Relaxed structures from a DFT study of Cd on Ti's site in Ti (P63/mmc)

They can include metastable forms and reference structures, such as a clean host or a free molecule. Learned potentials proposed many of the starting structures, and made any amorphous part.

A periodic cell (CdTi95), relaxed in PBEsol:
96
Lattice="11.6032 0 0 -5.8016 10.0487 0 0 0 13.7671" pbc="T T T"
Cd 0.003 1.676 1.142
Ti 2.919 1.711 1.143
Ti 5.805 1.675 1.141
Ti 8.691 1.711 1.142
Ti -1.486 4.182 1.142
Ti 1.492 4.183 1.142
Ti 4.36 4.192 1.142
Ti 7.25 4.191 1.142
Ti -2.896 6.702 1.143
Ti 0.004 6.682 1.143
Ti 2.903 6.702 1.142
Ti 5.805 6.693 1.141
Ti -4.371 9.183 1.142
Ti -1.461 9.22 1.142
Ti 1.468 9.221 1.143
Ti 4.378 9.183 1.142
Ti 4.354 0.842 3.441
Ti 7.256 0.844 3.442
Ti 5.804 3.356 3.439
Ti -1.451 5.858 3.441
Ti 1.458 5.859 3.442
Ti 4.36 5.86 3.439
Ti 7.25 5.859 3.439
Ti -2.903 8.375 3.442
Ti 0.003 8.374 3.423
Ti 2.91 8.375 3.441
Ti 1.476 0.823 3.467
Ti 10.132 0.826 3.467
Ti 0.004 3.38 3.467
Ti 2.92 3.36 3.467
Ti 8.689 3.36 3.466
Ti 5.806 8.355 3.465
Ti 0.004 1.677 5.675
Ti 2.902 1.672 5.739
Ti 5.805 1.679 5.732
Ti 8.708 1.673 5.741
Ti -1.444 4.188 5.741
Ti 1.451 4.188 5.742
Ti 4.358 4.191 5.737
Ti 7.252 4.19 5.736
Ti -2.9 6.699 5.731
Ti 0.003 6.702 5.724
Ti 2.906 6.7 5.731
Ti 5.805 6.696 5.737
Ti -4.347 9.216 5.742
Ti -1.444 9.211 5.725
Ti 1.452 9.211 5.723
Ti 4.355 9.216 5.74
Ti 1.439 0.848 8.026
Ti 4.356 0.831 8.026
Ti 7.253 0.831 8.026
Ti 10.172 0.847 8.025
Ti 0.003 3.335 8.026
Ti 5.806 3.347 8.025
Ti 2.91 3.352 8.026
Ti 8.701 3.354 8.026
Ti -1.442 5.868 8.026
Ti 1.449 5.868 8.026
Ti 4.351 5.865 8.025
Ti 7.259 5.865 8.026
Ti -2.89 8.377 8.026
Ti 0.004 8.374 8.025
Ti 2.898 8.379 8.026
Ti 5.805 8.369 8.026
Ti 2.902 1.672 10.311
Ti 5.805 1.68 10.321
Ti 8.708 1.672 10.31
Ti -1.444 4.188 10.311
Ti 1.451 4.187 10.311
Ti 4.359 4.191 10.314
Ti 7.252 4.19 10.314
Ti -2.9 6.699 10.32
Ti 0.003 6.702 10.328
Ti 2.907 6.7 10.32
Ti 5.805 6.696 10.315
Ti -4.346 9.216 10.312
Ti -1.443 9.211 10.329
Ti 1.451 9.211 10.328
Ti 4.354 9.216 10.311
Ti 0.003 1.677 10.375
Ti 1.478 0.827 12.584
Ti 4.353 0.843 12.61
Ti 7.257 0.843 12.609
Ti 10.133 0.826 12.584
Ti 0.004 3.379 12.584
Ti 2.922 3.36 12.586
Ti 5.805 3.358 12.612
Ti 8.688 3.36 12.585
Ti -1.451 5.859 12.611
Ti 1.458 5.859 12.61
Ti 4.359 5.86 12.612
Ti 7.251 5.86 12.612
Ti -2.903 8.374 12.61
Ti 0.004 8.374 12.629
Ti 2.91 8.375 12.61
Ti 5.805 8.356 12.586
